Relaxed structures from a DFT study of a free-standing 1.3 nm diameter [100] nanowire of Al3Sc (Pm-3m); 32 atoms per repeat

They can include metastable forms, forms that only their symmetry keeps from distorting, and reference structures, such as a clean host or a free molecule. Many lattices were held, and may come from another functional.

A wire (24 Al and 8 Sc atoms), relaxed in PBEsol:
32
Lattice="4.0866 0 0 0 22.9 0 0 -11.45 19.832" pbc="T F F"
Sc 0 4.746 4.793
Al 2.043 2.72 4.917
Al 2.043 6.821 4.939
Sc 0 8.808 4.964
Al 0 2.553 6.742
Al 2.043 4.696 6.822
Al 2.043 0.728 6.908
Al 0 6.732 6.864
Al 2.043 8.844 6.91
Al 0 10.823 6.993
Sc 0 0.601 8.935
Al 2.043 2.632 8.886
Sc 0 4.697 8.888
Al 2.043 6.712 8.861
Sc 0 8.711 8.942
Al 2.043 10.843 8.954
Al 0 2.673 10.921
Al 2.043 4.67 10.903
Al 0 6.722 10.913
Al 2.043 8.714 10.893
Al 0 10.84 10.882
Al 2.043 0.749 11.009
Al 2.043 10.77 12.623
Sc 0 4.749 12.903
Al 2.043 6.701 12.905
Sc 0 0.773 12.995
Al 2.043 2.719 13.033
Sc 0 8.775 12.968
Al 0 2.799 15.014
Al 2.043 4.761 15.034
Al 0 6.689 15.032
Al 2.043 8.429 14.963

A wire (24 Al and 8 Sc atoms), relaxed in r2SCAN:
32
Lattice="4.0866 0 0 0 22.9 0 0 -11.45 19.832" pbc="T F F"
Sc 0 4.725 4.753
Al 2.043 2.685 4.911
Al 2.043 6.834 4.939
Sc 0 8.844 4.94
Al 0 2.54 6.73
Al 2.043 4.69 6.8
Al 0 6.732 6.846
Al 2.043 0.72 6.874
Al 2.043 8.858 6.903
Al 0 10.837 6.996
Sc 0 0.561 8.915
Al 2.043 2.61 8.879
Sc 0 4.692 8.882
Al 2.043 6.717 8.852
Sc 0 8.726 8.937
Al 2.043 10.851 8.968
Al 0 2.655 10.921
Al 2.043 4.661 10.907
Al 0 6.731 10.922
Al 2.043 8.721 10.909
Al 0 10.852 10.89
Al 2.043 0.749 11.022
Al 2.043 10.819 12.585
Sc 0 4.745 12.916
Al 2.043 6.716 12.913
Sc 0 0.748 13.03
Al 2.043 2.71 13.047
Sc 0 8.81 13.002
Al 0 2.8 15.027
Al 2.043 4.774 15.042
Al 0 6.696 15.043
Al 2.043 8.391 15.011
